Relaxed surfaces of MgSi4C3N10 (P2)

Miller indices refer to the conventional cell with roughly a = 5.5 Å, b = 4.8 Å, c = 18.5 Å, beta = 102.1°. A slab's termination, or an adsorbate's site, needn't be the most stable one. Unless it was free, the lattice is the bulk crystal's, which may come from another functional.

A (100) slab (12 C, 4 Mg, 40 N and 16 Si atoms), relaxed in r2SCAN with the first 26 atoms held:
72
Lattice="4.8262 0 0 0 18.7276 0 0 0 24.5275" pbc="T T F"
N 3.666 1.402 10.655
N 1.723 18.063 10.651
Si 3.396 18.456 10.717
C 3.639 2.583 10.894
Mg 0.643 11.947 10.894
N 3.666 3.764 11.133
Si 3.396 5.438 11.071
N 1.723 5.831 11.137
N 1.773 13.326 11.994
C 1.494 14.516 12.012
Si 0.982 17.36 12.041
N 1.205 15.686 12.055
N 4.137 17.762 12.113
N 4.193 11.255 12.414
N 4.134 6.16 12.453
C 3.928 10.068 12.519
N 3.651 8.892 12.568
Si 0.985 5.883 12.695
Si 3.4 7.421 13.369
N 1.721 18.039 13.441
N 1.285 2.024 13.519
C 1.253 3.229 13.521
N 1.285 4.434 13.524
Mg 3.028 12.593 13.521
N 1.721 7.147 13.602
Si 3.4 17.765 13.674
N 3.615 7.332 7.178
N 4.114 4.58 7.255
C 3.723 8.54 7.358
N 1.575 2.881 7.54
N 3.863 9.73 7.466
Si 0.822 4.365 7.643
C 1.346 1.738 7.885
Si 3.435 5.894 8.033
N 1.186 0.595 8.198
N 1.704 16.585 8.233
N 1.746 5.58 8.384
N 3.981 14.902 8.53
Mg 3.195 11.012 8.7
Si 3.234 16.385 8.651
C 4.085 13.778 8.965
Si 1.018 17.868 9.054
N 4.221 12.642 9.377
N 4.153 17.61 9.373
N 1.267 8.104 9.583
N 4.127 6.093 9.664
Si 0.978 6.426 9.692
C 1.438 9.274 9.765
N 1.642 10.483 9.908
Si 0.984 0.578 14.364
C 3.895 15.109 14.521
N 3.653 16.284 14.47
N 4.13 0.288 14.6
N 4.131 13.909 14.613
N 4.14 7.336 14.95
N 1.098 9.453 15.026
C 1.454 10.597 15.008
N 1.793 11.782 14.981
Si 0.997 7.732 15.102
Mg 0.849 13.348 15.819
N 1.733 0.515 15.937
N 3.576 2.626 16.013
Si 3.157 6.469 16.046
Si 3.418 0.905 16.095
C 3.631 3.79 16.264
N 1.712 7.053 16.443
N 3.735 4.985 16.504
N 1.523 14.709 17.005
Si 0.785 18.428 17.119
C 1.457 15.853 17.339
N 4.141 0.265 17.443
N 1.413 17.029 17.723

A (10-1) slab (12 C, 4 Mg, 40 N and 16 Si atoms), relaxed in r2SCAN with the first 27 atoms held:
72
Lattice="4.8262 0 0 0 18.2105 0 0 0 24.932" pbc="T T F"
N 1.285 16.639 10.762
N 4.134 2.696 10.935
Si 0.985 2.36 11.086
Mg 0.643 8.686 11.113
Si 0.985 15.012 11.139
C 1.253 17.791 11.113
N 4.134 14.677 11.29
N 1.285 0.734 11.463
N 3.651 5.278 11.834
C 3.928 6.418 12.126
Si 3.4 3.638 12.176
N 1.721 3.309 12.32
N 4.193 7.585 12.368
N 1.773 9.689 12.564
N 1.723 14.613 12.645
Si 3.396 14.969 12.821
C 1.494 10.824 12.925
N 3.666 16.59 13.245
N 1.205 11.931 13.303
N 4.137 3.191 13.671
Mg 3.028 8.546 13.814
Si 0.982 13.538 13.772
C 3.639 17.652 13.814
Si 0.982 3.555 13.856
N 4.137 13.902 13.957
N 1.205 5.162 14.326
N 3.666 0.503 14.384
N 1.678 15.285 7.265
N 1.908 10.295 7.525
N 3.827 17.161 7.534
C 1.491 11.424 7.58
N 1.01 12.548 7.59
Si 3.179 15.624 7.695
Si 0.983 14.104 8.224
C 3.709 18.189 8.174
N 4.113 3.711 8.285
N 4.136 14.511 8.545
N 1.427 5.56 8.58
Si 0.79 4.028 8.74
Mg 2.874 9.153 8.702
N 3.64 0.987 8.817
C 1.616 6.611 9.157
Si 3.428 2.596 9.328
N 1.735 2.906 9.594
N 1.814 7.69 9.68
N 1.699 14.104 9.868
N 4.293 9.856 9.962
Si 3.387 13.855 9.965
C 4.042 11.056 10.056
N 3.739 12.207 10.164
C 1.539 6.263 14.657
Si 3.388 2.126 14.824
N 1.712 2.479 14.983
N 1.845 7.401 14.988
N 4.148 9.505 15.282
N 1.735 13.877 15.313
C 3.856 10.684 15.492
Si 3.419 13.52 15.515
N 3.521 11.811 15.722
Mg 0.467 8.177 16.262
N 4.142 2.509 16.35
Si 0.792 14.818 16.376
Si 0.995 2.124 16.555
N 1.103 0.418 16.769
N 4.132 14.351 16.764
N 1.488 16.249 16.821
C 1.264 17.454 16.794
Si 3.223 3.394 17.503
N 4.74 6.933 17.616
N 1.715 2.933 17.801
C 4.335 5.841 17.866
N 3.874 4.738 18.176

A (20-1) slab (24 C, 8 Mg, 80 N and 32 Si atoms), relaxed in r2SCAN with the first 48 atoms held:
144
Lattice="4.8262 0 0 0 36.5434 0 0 0 25.8581" pbc="T T F"
Mg 0.643 9.789 11.259
Mg 3.028 28.061 11.259
N 1.723 15.877 11.898
N 4.137 22.743 11.909
N 4.134 3.838 11.969
Si 3.396 16.256 12.019
Si 0.982 23.13 12.038
N 1.721 33.462 11.962
Si 0.985 3.529 12.168
N 3.666 17.921 12.199
Si 3.4 33.157 12.153
N 1.205 24.789 12.265
N 1.285 36.136 12.429
N 3.651 6.525 12.476
N 1.773 10.995 12.546
C 1.494 25.94 12.475
N 4.193 29.226 12.547
C 1.253 0.784 12.605
C 3.928 7.696 12.596
C 3.639 19.056 12.605
C 3.928 30.415 12.614
N 4.193 8.886 12.664
C 1.494 12.171 12.735
N 1.773 27.116 12.665
N 3.651 31.587 12.734
N 1.285 1.976 12.781
N 1.205 13.322 12.945
N 3.666 20.19 13.011
Si 0.985 34.583 13.042
Si 3.4 4.954 13.057
N 1.721 4.649 13.248
Si 0.982 14.981 13.172
Si 3.396 21.856 13.191
N 4.134 34.273 13.241
N 4.137 15.368 13.301
N 1.723 22.234 13.313
Mg 3.028 10.051 13.951
Mg 0.643 28.322 13.951
N 4.137 4.733 14.602
N 1.723 34.41 14.59
Si 0.982 5.12 14.731
N 1.721 15.452 14.655
N 4.134 22.371 14.662
Si 3.396 34.789 14.712
Si 3.4 15.147 14.846
Si 0.985 22.062 14.861
N 3.666 36.454 14.891
N 1.205 6.779 14.958
N 1.558 13.146 7.002
C 1.965 11.986 7.148
N 2.331 10.853 7.246
N 4.126 14.656 7.898
Si 0.852 14.273 7.964
Mg 2.94 9.899 8.804
Mg 0.762 27.707 9.094
N 4.112 4.405 9.187
N 1.393 6.32 9.225
N 1.729 14.986 9.226
N 4.126 21.826 9.207
N 1.706 34.037 9.17
N 1.519 19.997 9.338
Si 3.419 14.669 9.389
N 3.755 36.053 9.383
Si 0.78 4.812 9.604
C 1.578 7.462 9.583
C 1.375 18.809 9.568
Si 0.798 21.456 9.646
Si 3.163 34.521 9.65
C 3.654 0.663 9.764
N 1.308 17.637 9.766
N 3.5 24.481 9.787
C 3.745 25.643 9.846
N 3.955 26.868 9.843
N 1.766 8.627 9.888
N 1.821 29.123 9.939
N 4.291 10.819 9.984
N 3.605 1.798 10.136
C 3.912 11.989 10.082
C 1.474 30.308 10.057
N 1.121 31.441 10.147
N 3.49 13.109 10.192
Si 3.416 22.83 10.325
Si 3.425 3.481 10.404
Si 0.979 16.071 10.35
Si 1 33.155 10.397
N 4.132 15.774 10.53
N 1.735 3.838 10.606
N 1.73 22.538 10.561
N 4.139 33.494 10.59
N 1.045 18.096 14.866
N 1.698 29.63 15.043
C 1.552 7.911 15.124
C 1.133 19.279 15.116
N 4.105 27.346 15.089
N 4.195 11.191 15.24
C 3.636 1.045 15.308
N 1.868 9.084 15.285
C 3.946 12.39 15.295
C 3.94 26.162 15.289
N 3.673 13.556 15.388
N 1.271 20.45 15.361
C 1.486 30.779 15.388
N 3.764 24.977 15.46
N 3.659 2.185 15.717
Si 1.009 16.615 15.748
N 1.304 31.914 15.759
Si 3.385 3.849 15.913
Si 3.398 23.401 15.861
Si 0.984 33.553 15.92
N 1.71 4.232 15.998
N 4.164 16.207 15.976
N 1.715 23.097 15.996
N 4.137 33.929 15.992
Mg 0.495 10.021 16.448
Mg 2.922 28.53 16.423
N 1.724 16.705 17.241
Si 3.286 17.017 17.159
N 1.819 27.099 17.219
N 4.14 4.493 17.347
N 1.752 34.214 17.338
N 4.152 22.885 17.354
N 3.794 30.001 17.393
Si 0.997 4.144 17.62
Si 1 23.34 17.621
C 1.473 26.033 17.614
Si 3.435 33.836 17.629
C 3.695 31.125 17.776
N 4.737 9.082 18.001
N 4.099 18.177 18.019
N 1.131 2.531 18.135
N 1.089 24.945 18.073
N 3.604 32.273 18.232
Si 3.23 5.551 18.348
Si 0.825 35.283 18.269
C 1.314 1.373 18.358
C 4.35 8.021 18.391
C 3.945 19.321 18.414
Si 3.203 21.936 18.371
N 1.557 0.204 18.595
N 4.121 34.99 18.627
N 1.702 5.203 18.675
N 1.677 22.253 18.715
N 3.913 6.961 18.84
N 3.879 20.447 18.82
